Relaxed structures from a DFT study of interstitial H at the intrinsic stacking fault on (111) in GaP (F-43m)

They can include metastable forms, forms that only their symmetry keeps from distorting, and reference structures, such as a clean host or a free molecule. Many lattices were held, and may come from another functional. Learned potentials proposed many of the starting structures, and made any amorphous part.

A periodic cell with the fault and a point defect at one site (96 Ga, 1 H and 96 P atoms, charge +1), relaxed in r2SCAN:
193
Lattice="11.5961 -6.695 0 0 13.3901 0 0 0 25.2799" pbc="T T T"
P 5.798 -3.348 2.352
P 9.663 -3.347 2.352
P -0.001 0 2.351
P 3.864 0 2.352
P 7.73 0 2.351
P 1.932 3.347 2.352
P 5.796 3.347 2.355
P 9.664 3.349 2.352
P 0 6.696 2.352
P 3.864 6.695 2.351
P 7.731 6.696 2.352
P 1.932 10.043 2.352
Ga 7.732 -4.462 3.138
Ga 1.932 -1.115 3.137
Ga 5.798 -1.116 3.137
Ga 9.663 -1.114 3.136
Ga 0 2.232 3.138
Ga 3.864 2.231 3.139
Ga 7.732 2.232 3.135
Ga 1.932 5.58 3.137
Ga 5.799 5.581 3.135
Ga 9.664 5.58 3.138
Ga 0 8.928 3.138
Ga 3.866 8.926 3.136
P 7.735 -4.461 5.506
P 1.935 -1.114 5.505
P 5.801 -1.115 5.504
P 9.665 -1.113 5.502
P 0.003 2.233 5.505
P 3.868 2.233 5.505
P 7.736 2.235 5.501
P 1.935 5.582 5.504
P 5.803 5.583 5.501
P 9.667 5.582 5.506
P 0.004 8.93 5.506
P 3.869 8.926 5.502
Ga 9.668 -5.577 6.29
Ga 3.868 -2.233 6.284
Ga 7.735 -2.23 6.288
Ga 1.936 1.118 6.288
Ga 5.805 1.119 6.281
Ga 9.668 1.119 6.287
Ga 0.001 4.467 6.284
Ga 3.871 4.468 6.281
Ga 7.734 4.466 6.286
Ga 1.936 7.814 6.288
Ga 5.802 7.814 6.287
Ga 0.003 11.162 6.29
P 5.813 1.122 8.648
P 3.878 4.473 8.648
P 9.671 -5.577 8.661
P 3.871 -2.234 8.651
P 7.738 -2.229 8.656
P 1.944 1.122 8.658
P 9.672 1.12 8.655
P 0.001 4.469 8.651
P 7.736 4.467 8.654
P 1.939 7.816 8.657
P 5.806 7.816 8.655
P 0.006 11.164 8.661
Ga 5.806 -3.343 9.444
Ga 9.67 -3.345 9.447
Ga 0.011 0.007 9.446
Ga 3.886 -0.001 9.421
Ga 7.742 0.003 9.441
Ga 1.942 3.365 9.421
Ga 5.805 3.351 9.442
Ga 9.667 3.351 9.442
Ga 0.008 6.7 9.444
Ga 3.873 6.703 9.441
Ga 7.736 6.697 9.442
Ga 1.937 10.047 9.447
P 5.806 -3.34 11.826
P 9.67 -3.345 11.833
P 0.02 0.012 11.845
P 3.903 -0.005 11.799
P 7.747 0.002 11.822
P 1.946 3.382 11.799
P 5.805 3.351 11.825
P 9.664 3.352 11.826
P 0.01 6.699 11.827
P 3.875 6.708 11.823
P 7.734 6.694 11.825
P 1.937 10.047 11.834
Ga 1.981 1.144 12.514
Ga 3.872 -2.229 12.617
Ga 7.737 -2.226 12.623
Ga 5.822 1.12 12.614
Ga 9.675 1.118 12.617
Ga 0.006 4.468 12.617
Ga 3.88 4.481 12.614
Ga 7.733 4.465 12.622
Ga 11.594 4.467 12.602
Ga 1.94 7.814 12.623
Ga 5.805 7.82 12.617
Ga 9.666 7.808 12.602
P 2.231 1.287 14.89
P 3.87 -2.229 14.999
P 7.738 -2.234 15.003
P 5.853 1.126 14.997
P 9.674 1.093 14.998
P 11.582 4.393 14.995
P 0.004 4.467 15
P 3.9 4.505 14.997
P 7.733 4.466 15.004
P 1.934 7.819 15.004
P 5.783 7.832 14.997
P 9.595 7.835 14.995
H 1.075 0.611 15.35
Ga 5.807 -3.339 15.807
Ga 9.669 -3.323 15.826
Ga 3.979 -0.025 15.822
Ga 7.756 -0.011 15.807
Ga 9.627 3.296 15.811
Ga 5.807 3.354 15.807
Ga 1.966 3.457 15.823
Ga 0.012 6.7 15.807
Ga 3.868 6.723 15.808
Ga 7.668 6.69 15.812
Ga 1.956 10.037 15.826
Ga 11.115 6.419 15.996
P 9.649 -3.34 18.177
P 3.865 0.002 18.173
P 7.727 -0.002 18.169
P 11.593 -0.003 18.169
P 1.932 3.348 18.173
P 5.796 3.348 18.168
P 9.654 3.338 18.174
P 3.86 6.695 18.17
P 7.717 6.694 18.175
P 11.572 6.683 18.24
P 1.931 10.029 18.177
P 5.793 10.043 18.168
Ga 11.58 -4.435 18.963
Ga 5.799 -1.12 18.97
Ga 9.658 -1.107 18.97
Ga 3.868 2.235 18.965
Ga 7.72 2.224 18.969
Ga 11.589 2.224 18.968
Ga 1.929 5.584 18.97
Ga 5.786 5.576 18.969
Ga 9.616 5.552 19.011
Ga 3.869 8.92 18.97
Ga 7.719 8.926 18.968
Ga 1.948 12.249 18.962
P 11.593 -4.465 21.323
P 5.794 -1.117 21.329
P 9.659 -1.116 21.329
P 3.862 2.232 21.325
P 7.724 2.228 21.329
P 11.591 2.229 21.327
P 1.928 5.579 21.329
P 5.791 5.578 21.329
P 3.862 8.925 21.329
P 7.725 8.926 21.327
P 1.929 12.274 21.323
P 9.649 5.572 21.356
Ga 9.657 -5.575 22.119
Ga 7.727 -2.232 22.118
Ga 11.592 -2.231 22.118
Ga 1.931 1.117 22.114
Ga 5.793 1.113 22.119
Ga 9.658 1.115 22.12
Ga 3.86 4.463 22.119
Ga 7.714 4.455 22.131
Ga 1.93 7.81 22.119
Ga 5.794 7.809 22.12
Ga -0.001 11.153 22.119
Ga 3.862 11.157 22.118
P 7.727 -2.233 24.48
P 11.592 -2.233 24.48
P 1.928 1.115 24.476
P 5.793 1.114 24.48
P 9.659 1.115 24.481
P 3.86 4.462 24.48
P 7.723 4.46 24.489
P 11.593 4.462 24.48
P 1.929 7.81 24.48
P 5.794 7.81 24.481
P 9.66 7.811 24.48
P 3.86 11.158 24.479
Ga 9.659 -3.347 25.269
Ga 3.86 -0.001 25.267
Ga 7.726 -0.001 25.267
Ga 11.593 -0.001 25.268
Ga 1.928 3.346 25.268
Ga 5.79 3.344 25.272
Ga 9.66 3.346 25.268
Ga 3.861 6.693 25.267
Ga 7.727 6.695 25.268
Ga 11.593 6.695 25.266
Ga 1.929 10.041 25.268
Ga 5.794 10.042 25.267

A periodic cell with the fault and a point defect at one site (96 Ga, 1 H and 96 P atoms, charge +1), relaxed in r2SCAN:
193
Lattice="11.5961 -6.695 0 0 13.3901 0 0 0 25.2799" pbc="T T T"
P 5.796 -3.347 2.348
P -0.001 0.001 2.35
P 3.865 0.001 2.35
P 7.729 0.002 2.348
P 11.595 0 2.349
P 1.932 3.349 2.35
P 9.664 3.348 2.348
P 3.865 6.695 2.348
P 7.73 6.697 2.348
P 9.663 -3.347 2.353
P 5.797 3.348 2.353
P 1.932 10.044 2.353
Ga 7.728 -4.462 3.131
Ga 1.932 -1.114 3.133
Ga 5.798 -1.115 3.131
Ga 9.661 -1.114 3.131
Ga 0 2.232 3.133
Ga 3.863 2.232 3.132
Ga 7.732 2.233 3.131
Ga 1.932 5.581 3.131
Ga 5.799 5.581 3.131
Ga 9.662 5.58 3.131
Ga -0.001 8.926 3.131
Ga 3.865 8.925 3.131
P 7.727 -4.459 5.498
P 1.933 -1.115 5.502
P 5.799 -1.115 5.499
P 9.659 -1.111 5.499
P 0 2.234 5.502
P 3.867 2.234 5.502
P 7.736 2.236 5.498
P 1.933 5.582 5.499
P 5.803 5.584 5.498
P 9.664 5.581 5.499
P 0 8.923 5.498
P 3.866 8.923 5.498
Ga 9.657 -5.575 6.272
Ga 7.731 -2.229 6.285
Ga 11.592 -2.225 6.272
Ga 1.934 1.118 6.277
Ga 5.805 1.119 6.272
Ga 9.664 1.118 6.287
Ga 3.871 4.47 6.272
Ga 7.733 4.466 6.285
Ga 1.933 7.812 6.285
Ga 5.799 7.812 6.286
Ga -0.001 11.153 6.272
Ga 3.867 11.153 6.272
P 9.649 -5.57 8.64
P 11.584 -2.218 8.641
P 5.817 1.125 8.64
P 3.882 4.477 8.64
P -0.001 11.143 8.64
P 3.87 11.142 8.64
P 7.731 -2.228 8.656
P 1.935 1.119 8.661
P 9.665 1.118 8.657
P 7.735 4.467 8.655
P 1.935 7.811 8.655
P 5.8 7.813 8.657
Ga 5.804 -3.349 9.449
Ga 9.662 -3.344 9.442
Ga 3.901 -0.017 9.388
Ga 7.738 0 9.449
Ga 9.662 3.346 9.45
Ga 1.935 3.388 9.388
Ga 5.803 3.352 9.441
Ga 0.001 6.703 9.449
Ga 3.869 6.703 9.449
Ga 7.728 6.695 9.45
Ga 11.566 6.679 9.387
Ga 1.935 10.041 9.442
P 5.801 -3.347 11.831
P 9.656 -3.339 11.825
P 3.931 -0.034 11.786
P 7.735 0.003 11.831
P 9.667 3.349 11.832
P 1.936 3.419 11.786
P 5.812 3.356 11.824
P 0.002 6.696 11.831
P 3.869 6.697 11.831
P 7.734 6.698 11.832
P 11.54 6.663 11.785
P 1.935 10.033 11.825
Ga 1.938 1.116 12.001
Ga 9.647 -5.555 12.636
Ga 7.725 -2.225 12.636
Ga 11.571 -2.224 12.636
Ga 5.822 1.141 12.635
Ga 9.666 1.118 12.635
Ga 3.897 4.472 12.636
Ga 7.742 4.471 12.637
Ga 1.936 7.803 12.636
Ga 5.801 7.812 12.634
Ga 0.012 11.133 12.636
Ga 3.86 11.131 12.635
H 1.902 1.143 13.928
P 9.658 -5.573 15.011
P 7.733 -2.231 15.011
P 11.591 -2.226 15.012
P 5.807 1.122 15.01
P 9.665 1.117 15.01
P 3.873 4.468 15.011
P 7.732 4.464 15.011
P 1.934 7.814 15.011
P 5.799 7.812 15.01
P 0.001 11.153 15.011
P 3.867 11.152 15.01
P 1.931 1.12 15.346
Ga 5.807 -3.351 15.809
Ga 9.662 -3.343 15.817
Ga 7.74 -0.002 15.809
Ga 9.659 3.344 15.809
Ga 5.803 3.352 15.816
Ga 0.001 6.706 15.81
Ga 3.867 6.705 15.81
Ga 7.725 6.694 15.809
Ga 1.934 10.041 15.816
Ga 3.944 -0.042 15.863
Ga 1.934 3.44 15.873
Ga 11.519 6.653 15.87
P 5.799 -3.348 18.171
P 9.661 -3.346 18.175
P 3.88 -0.008 18.21
P 7.732 -0.001 18.171
P 5.801 3.349 18.174
P 9.662 3.347 18.171
P 1.933 3.368 18.218
P 0 6.698 18.172
P 3.865 6.697 18.172
P 7.73 6.694 18.171
P 11.58 6.686 18.215
P 1.933 10.04 18.174
Ga 11.587 -4.457 18.976
Ga 5.815 -1.125 18.984
Ga 9.665 -1.113 18.965
Ga 3.874 2.237 18.976
Ga 7.733 2.23 18.964
Ga 11.594 2.233 18.965
Ga 1.932 5.602 18.988
Ga 5.797 5.582 18.964
Ga 9.645 5.569 18.987
Ga 3.868 8.927 18.964
Ga 7.73 8.925 18.964
Ga 1.933 12.265 18.975
P 11.593 -4.463 21.335
P 5.803 -1.12 21.34
P 9.663 -1.116 21.327
P 3.866 2.232 21.334
P 7.729 2.231 21.326
P 11.595 2.232 21.326
P 1.931 5.587 21.343
P 5.796 5.579 21.326
P 9.655 5.575 21.342
P 3.865 8.927 21.326
P 7.729 8.926 21.326
P 1.932 12.272 21.333
Ga 7.736 -2.235 22.121
Ga 11.594 -2.23 22.119
Ga 1.932 1.116 22.117
Ga 5.8 1.114 22.118
Ga 9.662 1.116 22.114
Ga 3.865 4.466 22.118
Ga 7.724 4.46 22.122
Ga 11.594 4.461 22.118
Ga 1.932 7.819 22.123
Ga 5.797 7.81 22.114
Ga 9.659 7.811 22.119
Ga 3.866 11.156 22.118
P 9.662 -5.578 24.481
P 3.864 -2.232 24.48
P 7.732 -2.233 24.482
P 11.595 -2.231 24.481
P 1.932 1.116 24.48
P 5.797 1.116 24.48
P 9.662 1.116 24.477
P 3.865 4.464 24.481
P 7.727 4.462 24.483
P 1.932 7.815 24.484
P 5.797 7.811 24.477
P -0.001 11.158 24.481
Ga 11.595 -6.695 25.264
Ga 5.797 -3.348 25.263
Ga 9.664 -3.347 25.268
Ga 3.865 0 25.264
Ga 7.731 0 25.263
Ga 11.595 0.001 25.264
Ga 1.932 3.348 25.264
Ga 5.795 3.347 25.268
Ga 9.662 3.347 25.263
Ga 3.865 6.696 25.263
Ga 7.729 6.695 25.263
Ga 1.932 10.045 25.268

A periodic cell with the fault and a point defect at one site (96 Ga, 1 H and 96 P atoms, charge +1), relaxed in r2SCAN:
193
Lattice="11.5961 -6.695 0 0 13.3901 0 0 0 25.2799" pbc="T T T"
Ga 5.808 -3.35 -0.003
Ga 0.003 6.705 -0.002
P 5.804 -3.348 2.359
P 9.666 -3.345 2.358
P 0.003 0.002 2.356
P 3.869 0.002 2.357
P 7.734 0.002 2.352
P 1.936 3.35 2.357
P 5.798 3.347 2.359
P 9.666 3.349 2.357
P 0.003 6.7 2.359
P 3.868 6.697 2.352
P 7.733 6.697 2.358
P 1.936 10.044 2.357
Ga 7.735 -4.463 3.145
Ga 1.936 -1.114 3.141
Ga 5.802 -1.114 3.139
Ga 9.665 -1.113 3.139
Ga 0.003 2.234 3.141
Ga 3.866 2.232 3.145
Ga 7.733 2.232 3.139
Ga 1.936 5.582 3.139
Ga 5.799 5.581 3.139
Ga 9.666 5.581 3.141
Ga 0.003 8.931 3.145
Ga 3.869 8.927 3.139
P 7.734 -4.462 5.51
P 1.935 -1.114 5.507
P 5.801 -1.113 5.503
P 9.665 -1.114 5.504
P 0.002 2.233 5.507
P 3.867 2.233 5.51
P 7.734 2.232 5.503
P 1.936 5.581 5.503
P 5.8 5.582 5.503
P 9.666 5.581 5.507
P 0.002 8.929 5.51
P 3.867 8.927 5.503
Ga 9.667 -5.578 6.29
Ga 3.869 -2.231 6.284
Ga 7.732 -2.229 6.287
Ga 1.934 1.117 6.29
Ga 5.802 1.117 6.287
Ga 9.665 1.116 6.287
Ga 0.002 4.467 6.284
Ga 3.869 4.466 6.287
Ga 7.732 4.464 6.284
Ga 1.936 7.811 6.287
Ga 5.799 7.812 6.287
Ga 0.002 11.161 6.29
P 3.871 -2.233 8.65
P 0.002 4.469 8.65
P 7.728 4.463 8.65
P 9.664 -5.577 8.659
P 7.73 -2.228 8.654
P 1.936 1.118 8.659
P 5.803 1.118 8.654
P 9.664 1.114 8.654
P 3.87 4.467 8.654
P 1.936 7.809 8.654
P 5.796 7.813 8.654
P 0.002 11.158 8.659
Ga 5.802 -3.347 9.444
Ga 9.665 -3.339 9.432
Ga 0.002 0.001 9.437
Ga 3.874 -0.002 9.432
Ga 7.733 0.001 9.447
Ga 5.798 3.348 9.444
Ga 9.659 3.345 9.432
Ga 1.935 3.356 9.432
Ga 0.002 6.699 9.445
Ga 3.867 6.696 9.448
Ga 7.726 6.693 9.432
Ga 1.941 10.04 9.432
P 5.803 -3.348 11.827
P 9.663 -3.327 11.811
P 0.001 0.001 11.834
P 3.884 -0.007 11.811
P 7.732 0.001 11.829
P 5.796 3.347 11.827
P 9.649 3.338 11.811
P 1.935 3.368 11.811
P 0.001 6.7 11.827
P 3.866 6.696 11.83
P 7.715 6.689 11.811
P 1.949 10.033 11.811
Ga 9.631 -5.558 12.561
Ga 3.871 -2.233 12.614
Ga 7.729 -2.227 12.624
Ga 1.967 1.137 12.56
Ga 5.803 1.118 12.624
Ga 9.663 1.113 12.624
Ga 0.001 4.47 12.614
Ga 3.869 4.468 12.624
Ga 7.727 4.462 12.614
Ga 1.935 7.808 12.624
Ga 5.794 7.813 12.624
Ga 0.001 11.121 12.561
P 9.605 -5.543 14.957
P 3.881 -2.239 14.995
P 7.736 -2.23 15.005
P 5.797 1.113 15.005
P 9.662 1.121 15.005
P 1.994 1.152 14.957
P 0.001 4.481 14.995
P 3.862 4.465 15.006
P 7.717 4.456 14.995
P 1.936 7.816 15.006
P 5.801 7.809 15.006
P 0.001 11.09 14.957
Ga 0.002 0.001 15.163
Ga 5.812 -3.353 15.804
Ga 9.679 -3.317 15.803
Ga 3.885 -0.026 15.803
Ga 7.732 0.001 15.803
Ga 5.786 3.341 15.804
Ga 9.632 3.347 15.803
Ga 1.919 3.378 15.803
Ga 0.001 6.711 15.804
Ga 3.867 6.697 15.803
Ga 7.714 6.669 15.803
Ga 1.967 10.042 15.803
H 0.003 0.006 17.088
P 5.8 -3.347 18.167
P 9.66 -3.344 18.168
P 3.871 0.004 18.167
P 7.732 0.001 18.167
P 5.798 3.348 18.167
P 9.664 3.344 18.167
P 1.938 3.351 18.168
P 0.001 6.697 18.167
P 3.866 6.696 18.167
P 7.727 6.699 18.167
P 1.934 10.038 18.168
P 0.001 0.001 18.506
Ga 7.729 -4.46 18.967
Ga 2.011 -1.159 19.029
Ga 5.806 -1.117 18.964
Ga 9.664 -1.108 18.964
Ga 3.87 2.235 18.967
Ga 7.726 2.229 18.963
Ga 0.001 2.322 19.03
Ga 9.588 5.536 19.029
Ga 1.935 5.588 18.964
Ga 5.793 5.577 18.964
Ga 0.001 8.924 18.967
Ga 3.872 8.924 18.964
P 7.731 -4.461 21.327
P 5.801 -1.116 21.327
P 9.666 -1.113 21.327
P 3.869 2.234 21.327
P 7.731 2.232 21.327
P 1.934 5.582 21.327
P 5.799 5.579 21.327
P 0.002 8.926 21.327
P 3.869 8.928 21.327
P 1.951 -1.124 21.374
P 0.002 2.252 21.375
P 9.649 5.571 21.374
Ga 9.656 -5.572 22.134
Ga 3.887 -2.241 22.143
Ga 7.735 -2.228 22.119
Ga 1.944 1.123 22.134
Ga 5.801 1.114 22.119
Ga 9.663 1.118 22.119
Ga 0.002 4.487 22.144
Ga 3.865 4.467 22.119
Ga 7.714 4.454 22.143
Ga 1.937 7.813 22.119
Ga 5.8 7.81 22.119
Ga 0.002 11.149 22.134
P 9.664 -5.576 24.492
P 3.876 -2.234 24.498
P 7.735 -2.23 24.481
P 1.938 1.119 24.491
P 5.8 1.117 24.481
P 9.666 1.119 24.481
P 0.003 4.474 24.499
P 3.867 4.466 24.481
P 7.726 4.461 24.498
P 1.936 7.814 24.481
P 5.802 7.812 24.481
P 0.003 11.158 24.492
Ga 9.666 -3.342 25.275
Ga 0.003 0.002 25.274
Ga 3.871 0.002 25.275
Ga 7.734 0.002 25.268
Ga 5.793 3.345 25.277
Ga 9.664 3.347 25.275
Ga 1.937 3.353 25.275
Ga 3.869 6.697 25.268
Ga 7.731 6.696 25.275
Ga 1.938 10.042 25.275
